Relaxed surfaces of Ti3Al2 (I4/mmm)

Miller indices refer to the conventional cell with roughly a = 2.8 Å, c = 20.4 Å. A slab's termination, or an adsorbate's site, needn't be the most stable one. Unless it was free, the lattice is the bulk crystal's, which may come from another functional.

A (105) slab (20 Al and 30 Ti atoms), relaxed in r2SCAN:
50
Lattice="2.7944 0 0 0 25.3091 0 0 0 24.1032" pbc="T T F"
Al 1.397 0.815 7.321
Al 0 13.47 7.321
Al 0 8.514 7.371
Al 1.397 21.168 7.371
Ti 0 3.351 7.476
Ti 1.397 6.04 7.494
Ti 1.397 11.012 7.468
Ti 1.397 16.005 7.476
Ti 0 18.695 7.494
Ti 0 23.666 7.468
Ti 0 1.892 9.672
Ti 1.397 4.535 9.73
Al 0 7.058 9.732
Ti 1.397 9.55 9.72
Al 0 12.039 9.692
Ti 1.397 14.547 9.672
Ti 0 17.189 9.73
Al 1.397 19.713 9.732
Ti 0 22.204 9.72
Al 1.397 24.693 9.692
Ti 0 0.394 12.017
Al 0 10.523 12.033
Ti 1.397 13.049 12.017
Al 1.397 23.178 12.033
Ti 1.397 3.004 12.086
Al 0 5.53 12.07
Ti 1.397 8.027 12.052
Ti 0 15.659 12.086
Al 1.397 18.185 12.07
Ti 0 20.681 12.052
Ti 1.397 1.507 14.431
Al 0 4.015 14.412
Ti 1.397 6.504 14.384
Al 0 8.995 14.371
Ti 1.397 11.519 14.373
Ti 0 14.161 14.431
Al 1.397 16.669 14.412
Ti 0 19.158 14.384
Al 1.397 21.65 14.371
Ti 0 24.173 14.373
Ti 1.397 0.048 16.628
Ti 1.397 5.042 16.635
Ti 1.397 10.013 16.609
Ti 0 12.702 16.628
Ti 0 17.696 16.635
Ti 0 22.668 16.609
Al 0 7.539 16.732
Al 1.397 20.194 16.732
Al 0 2.584 16.782
Al 1.397 15.238 16.782

A (001) slab (4 Al and 6 Ti atoms, net moment 1.2 μB), relaxed in r2SCAN with the first 4 atoms held:
10
Lattice="2.7944 0 0 0 2.7944 0 0 0 33.7072" pbc="T T F"
Ti 1.397 1.397 13.545
Ti 0 0 15.806
Al 1.397 1.397 17.901
Ti 0 0 19.951
Al 0 0 7.489
Ti 1.397 1.397 9.377
Al 0 0 11.461
Al 1.397 1.397 21.993
Ti 0 0 24.14
Ti 1.397 1.397 26.21

A (103) slab (16 Al and 24 Ti atoms), relaxed in r2SCAN:
40
Lattice="2.7944 0 0 0 22.7071 0 0 0 24.6242" pbc="T T F"
Ti 0 4.933 7.607
Ti 1.397 16.286 7.607
Al 1.397 2.396 7.836
Al 0 13.749 7.836
Ti 1.397 11.318 8.441
Ti 0 22.672 8.441
Al 0 8.813 8.854
Al 1.397 20.166 8.854
Ti 1.397 6.443 9.604
Ti 0 17.796 9.604
Ti 0 3.887 9.959
Ti 1.397 15.241 9.959
Al 1.397 1.389 10.431
Al 0 12.742 10.431
Ti 1.397 10.312 10.949
Ti 0 21.666 10.949
Al 0 7.929 11.581
Al 1.397 19.283 11.581
Ti 1.397 5.474 12.079
Ti 0 16.828 12.079
Ti 0 2.784 12.546
Ti 1.397 14.138 12.546
Al 1.397 0.329 13.043
Al 0 11.683 13.043
Ti 1.397 9.3 13.675
Ti 0 20.654 13.675
Al 0 6.87 14.193
Al 1.397 18.223 14.193
Ti 1.397 4.371 14.665
Ti 0 15.725 14.665
Ti 0 1.816 15.02
Ti 1.397 13.169 15.02
Al 0 10.799 15.77
Al 1.397 22.153 15.77
Ti 1.397 8.294 16.183
Ti 0 19.648 16.183
Al 0 5.863 16.788
Al 1.397 17.216 16.788
Ti 1.397 3.326 17.017
Ti 0 14.679 17.017

A (107) slab (24 Al and 36 Ti atoms), relaxed in r2SCAN with the first 24 atoms held:
60
Lattice="2.7944 0 0 0 28.7742 0 0 0 26.5964" pbc="T T F"
Al 1.397 2.453 11.049
Al 0 16.84 11.049
Ti 0 4.94 11.449
Ti 1.397 19.327 11.449
Ti 1.397 7.548 11.961
Ti 0 21.935 11.961
Al 0 10.035 12.361
Al 1.397 24.422 12.361
Ti 1.397 12.487 12.73
Ti 0 26.875 12.73
Al 1.397 0.553 13.098
Al 0 14.94 13.098
Ti 0 3.04 13.498
Ti 1.397 17.427 13.498
Ti 1.397 5.648 14.011
Ti 0 20.035 14.011
Al 0 8.135 14.411
Al 1.397 22.522 14.411
Ti 1.397 10.588 14.779
Ti 0 24.975 14.779
Al 0 13.041 15.148
Al 1.397 27.428 15.148
Ti 0 1.14 15.548
Ti 1.397 15.528 15.548
Ti 0 8.719 7.556
Ti 1.397 23.107 7.556
Ti 1.397 11.277 7.904
Ti 0 25.664 7.904
Al 0 13.752 8.174
Al 1.397 28.139 8.174
Ti 0 1.836 8.688
Ti 1.397 16.224 8.688
Al 1.397 4.303 8.916
Al 0 18.69 8.916
Ti 0 6.823 9.466
Ti 1.397 21.21 9.466
Ti 1.397 9.408 9.883
Ti 0 23.795 9.883
Al 0 11.922 10.283
Al 1.397 26.309 10.283
Ti 1.397 14.383 10.655
Ti 0 28.77 10.655
Ti 1.397 3.734 16.056
Ti 0 18.122 16.056
Al 0 6.215 16.453
Al 1.397 20.602 16.453
Ti 1.397 8.699 16.837
Ti 0 23.086 16.837
Al 0 11.166 17.27
Al 1.397 25.553 17.27
Ti 1.397 13.628 17.516
Ti 0 28.015 17.516
Ti 1.397 1.896 17.976
Ti 0 16.283 17.976
Al 0 4.373 18.565
Al 1.397 18.76 18.565
Ti 1.397 6.802 18.822
Ti 0 21.189 18.822
Al 0 9.158 19.238
Al 1.397 23.545 19.238
